Relaxed surfaces of LiTi2N3 (Fddd)

Miller indices refer to the conventional cell with roughly a = 5.9 Å, b = 8.4 Å, c = 17.8 Å. A slab's termination, or an adsorbate's site, needn't be the most stable one. Unless it was free, the lattice is the bulk crystal's, which may come from another functional.

A (010) slab (12 Li, 36 N and 24 Ti atoms), relaxed in r2SCAN:
72
Lattice="5.96 0 0 -2.98 8.906 0 0 0 25.3913" pbc="T T F"
N 0.84 5.29 7.31
N 0.65 8.068 7.31
Li 5.201 0.757 7.376
Li -0.731 3.696 7.376
Ti 2.277 0.691 7.49
N 3.593 2.193 7.499
N 0.877 2.26 7.499
Ti 2.193 3.762 7.49
N 3.659 5.257 7.485
N -2.169 8.102 7.485
Ti -0.684 6.637 7.568
Ti 2.174 6.721 7.568
N 2.188 0.777 9.409
Ti 3.755 2.17 9.41
Ti 0.715 2.283 9.41
N 2.282 3.676 9.409
Ti 3.748 5.151 9.519
N -0.824 6.668 9.495
N 2.314 6.691 9.495
Ti -2.258 8.208 9.519
N 5.279 0.809 9.604
N -0.809 3.644 9.604
Li 0.758 5.217 9.558
Li 0.732 8.141 9.558
N 3.779 5.269 11.539
N -2.289 8.09 11.539
Ti 5.198 0.738 11.642
Li 2.235 0.779 11.63
Ti -0.728 3.715 11.642
Li 2.235 3.674 11.63
N 0.653 2.226 11.684
N 3.817 2.227 11.684
N 0.694 5.255 11.721
Ti 2.241 6.619 11.689
Ti -0.751 6.739 11.689
N 0.796 8.104 11.721
N 5.164 0.802 13.67
Ti 0.751 2.166 13.702
Ti 3.718 2.286 13.702
N -0.694 3.651 13.67
Ti 0.728 5.191 13.749
N -0.653 6.68 13.707
N 2.143 6.679 13.707
Ti 0.762 8.168 13.749
Li 3.725 5.232 13.761
Li -2.235 8.127 13.761
N 2.289 0.816 13.852
N 2.181 3.637 13.852
Li 5.228 0.765 15.834
Li -0.758 3.688 15.834
N 0.809 5.262 15.787
N 0.681 8.097 15.787
Ti 2.258 0.698 15.872
N 0.824 2.238 15.896
N 3.646 2.215 15.896
Ti 2.212 3.755 15.872
N 3.678 5.23 15.982
Ti -0.715 6.623 15.981
Ti 2.205 6.736 15.981
N -2.188 8.129 15.982
Ti 3.786 2.184 17.823
Ti 0.684 2.269 17.823
N 2.169 0.804 17.907
N 2.301 3.649 17.907
Ti 3.767 5.144 17.901
N -0.877 6.646 17.893
N 2.367 6.713 17.893
Ti -2.277 8.215 17.901
Li 0.731 5.21 18.015
Li 0.759 8.149 18.015
N 5.31 0.837 18.082
N -0.84 3.616 18.082

A (103) slab (20 Li, 60 N and 40 Ti atoms), relaxed in r2SCAN:
120
Lattice="8.4257 0 0 0 12.619 0 0 0 23.2891" pbc="T T F"
N 3.276 0.956 7.331
N 7.406 5.291 7.345
N 0.937 7.266 7.331
N 5.233 11.6 7.345
Li 1.073 0.969 7.392
Li 7.407 3.105 7.434
Li 3.14 7.279 7.392
Li 5.231 9.414 7.434
N 7.238 0.849 7.521
Ti 3.127 3.125 7.546
N 5.202 3.081 7.53
N 1.15 3.188 7.535
N 3.181 5.113 7.478
Ti 5.389 5.226 7.524
N 5.4 7.158 7.521
Ti 1.086 9.434 7.546
N 7.437 9.391 7.53
N 3.063 9.497 7.535
N 1.031 11.423 7.478
Ti 7.249 11.536 7.524
Ti 5.231 1.041 7.578
Ti 0.949 5.315 7.555
Ti 7.407 7.35 7.578
Ti 3.264 11.624 7.555
Ti 1.012 3.064 9.435
N 5.223 5.2 9.433
Ti 3.201 9.374 9.435
N 7.416 11.51 9.433
Ti 7.389 0.999 9.492
N 5.313 1.106 9.543
N 3.16 3.187 9.456
N 1.121 5.164 9.506
Ti 3.143 5.256 9.522
Ti 5.249 7.309 9.492
N 7.326 7.415 9.543
N 1.053 9.496 9.456
N 3.091 11.474 9.506
Ti 1.07 11.566 9.522
N 0.964 1.001 9.629
Li 3.152 1.036 9.578
N 7.367 3.042 9.616
Ti 5.301 3.14 9.586
Li 7.386 5.185 9.556
Li 1.061 7.346 9.578
N 3.249 7.31 9.629
N 5.271 9.351 9.616
Ti 7.338 9.449 9.586
Li 5.252 11.494 9.556
Ti 5.329 0.947 11.617
N 7.327 1.051 11.584
N 5.342 3.018 11.646
N 0.967 3.094 11.575
Li 3.157 3.081 11.606
Ti 1.034 5.195 11.629
N 3.084 5.282 11.643
Ti 7.31 7.256 11.617
N 5.312 7.361 11.584
N 7.297 9.328 11.646
Li 1.056 9.391 11.606
N 3.246 9.403 11.575
Ti 3.179 11.505 11.629
N 1.129 11.592 11.643
N 3.114 0.94 11.705
Ti 1.116 1.044 11.672
Ti 7.392 3.105 11.66
Li 5.269 5.219 11.683
N 7.459 5.207 11.714
N 1.099 7.249 11.705
Ti 3.097 7.354 11.672
Ti 5.247 9.415 11.66
N 5.18 11.516 11.714
Li 7.37 11.529 11.683
N 1.1 0.885 13.746
N 5.176 0.99 13.66
Li 7.365 0.955 13.711
Li 1.04 3.116 13.733
Ti 3.125 5.161 13.703
N 1.058 5.259 13.673
N 3.113 7.195 13.746
Li 5.274 7.264 13.711
N 7.462 7.3 13.66
Li 3.173 9.425 13.733
Ti 1.088 11.47 13.703
N 3.155 11.568 13.673
Ti 3.177 0.992 13.797
Ti 5.283 3.044 13.767
N 7.304 3.136 13.783
N 5.266 5.114 13.833
Ti 1.036 7.301 13.797
N 5.334 9.446 13.783
Ti 7.355 9.354 13.767
N 7.372 11.423 13.833
N 3.203 3.1 13.856
Ti 7.414 5.236 13.854
N 1.01 9.41 13.856
Ti 5.225 11.546 13.854
Ti 1.018 0.95 15.711
Ti 7.477 2.986 15.734
Ti 5.299 5.176 15.744
Ti 3.195 7.26 15.711
Ti 5.161 9.295 15.734
Ti 7.34 11.485 15.744
N 3.026 1.142 15.768
Ti 3.036 3.074 15.765
N 5.244 3.187 15.811
N 7.276 5.113 15.754
N 3.224 5.219 15.759
N 1.187 7.452 15.768
Ti 1.176 9.384 15.765
N 7.394 9.497 15.811
N 5.363 11.422 15.754
N 0.989 11.529 15.759
Li 5.286 1.022 15.897
N 1.02 3.01 15.944
Li 1.019 5.196 15.855
Li 7.353 7.331 15.897
N 3.193 9.319 15.944
Li 3.194 11.505 15.855
N 7.489 1.035 15.958
N 5.149 7.344 15.958

A (102) slab (20 Li, 60 N and 40 Ti atoms), relaxed in r2SCAN:
120
Lattice="8.4257 0 0 4.2129 10.7162 0 0 0 26.8399" pbc="T T F"
Li 5.362 4.442 7.342
N 7.53 4.371 7.273
N 2.993 4.5 7.444
Ti 9.404 4.398 7.54
N 1.038 2.586 7.809
N 5.235 2.5 7.882
Ti 7.356 2.639 7.947
Ti 3.16 2.594 7.954
Li 1.018 0.56 8.3
Ti 5.29 0.535 8.421
N 3.217 0.562 8.364
N 7.254 0.602 8.383
N 9.339 9.2 8.583
Li 11.584 9.215 8.639
N 5.382 9.142 8.808
Ti 7.369 9.325 8.834
N 7.383 7.295 9.007
N 3.151 7.191 9.122
Ti 3.162 5.263 9.218
Ti 5.415 7.263 9.181
Ti 9.371 7.371 9.189
Li 7.38 5.199 9.33
N 9.528 5.217 9.393
N 5.195 5.137 9.515
N 3.232 2.988 9.798
N 7.273 2.955 9.9
Li 9.477 2.98 9.919
Ti 5.256 3.146 9.921
Ti 7.37 0.922 10.27
N 5.263 1.004 10.264
N 1.056 0.928 10.438
Ti 3.125 1.046 10.413
Ti 5.23 9.655 10.724
N 7.313 9.735 10.761
Li 9.472 9.677 10.827
N 11.666 9.66 10.887
N 5.21 7.548 11.05
N 9.552 7.515 11.093
Ti 3.119 7.592 11.131
Li 7.392 7.557 11.168
Ti 9.506 5.434 11.444
N 3.153 5.602 11.457
Ti 5.176 5.54 11.56
N 7.389 5.481 11.633
Ti 7.383 3.432 11.946
Li 3.145 3.51 11.947
N 5.326 3.554 11.893
N 9.403 3.496 12.014
N 7.455 1.39 12.346
N 3.084 1.303 12.4
Ti 1.018 1.38 12.442
Li 5.273 1.361 12.372
Ti 7.324 9.973 12.804
N 5.287 10.103 12.773
Ti 11.55 10.073 12.834
N 9.504 9.998 12.924
Li 5.27 7.999 13.237
N 11.511 8.077 13.23
N 7.449 8.018 13.318
Ti 9.481 7.981 13.326
Ti 7.37 5.937 13.514
N 9.402 5.9 13.522
N 5.341 5.84 13.61
Li 3.156 5.919 13.603
N 7.347 3.919 13.916
Ti 5.302 3.844 14.006
Ti 9.527 3.945 14.036
N 3.138 3.815 14.067
Ti 3.195 1.821 14.398
N 1.129 1.898 14.44
N 5.183 1.811 14.494
Li 7.366 1.841 14.468
N 7.448 10.421 14.826
Li 5.28 10.408 14.893
N 11.525 10.364 14.946
Ti 9.468 10.486 14.893
N 9.462 8.437 15.207
Ti 11.676 8.378 15.28
N 5.272 8.315 15.383
Ti 7.346 8.484 15.396
Ti 5.307 6.325 15.709
N 7.3 6.403 15.747
Li 9.459 6.361 15.672
N 3.216 6.37 15.79
Li 7.379 4.241 16.013
N 5.185 4.257 15.953
N 9.539 4.183 16.079
Ti 3.196 4.263 16.115
Ti 1.088 2.155 16.427
N 3.157 2.274 16.402
N 7.375 2.198 16.575
Ti 5.269 2.28 16.57
Ti 7.382 0.056 16.919
Li 3.161 0.221 16.921
N 5.365 0.246 16.94
N 0.981 0.214 17.042
N 11.656 8.781 17.325
N 7.324 8.701 17.447
Li 9.472 8.719 17.51
Ti 5.263 8.655 17.622
Ti 7.48 6.547 17.651
Ti 3.011 6.655 17.659
N 5.275 6.727 17.718
N 9.469 6.623 17.833
Ti 9.482 4.593 18.006
N 3.044 4.776 18.032
Li 5.267 4.703 18.2
N 7.512 4.718 18.257
Ti 7.349 2.666 18.419
Li 3.195 2.641 18.54
N 5.384 2.6 18.456
N 9.422 2.64 18.476
Ti 1.053 0.608 18.886
Ti 5.283 0.562 18.893
N 3.175 0.616 19.031
N 7.403 0.702 18.958
Ti 7.447 9.52 19.3
N 5.433 9.418 19.396
Li 11.489 9.476 19.498
N 9.322 9.547 19.567
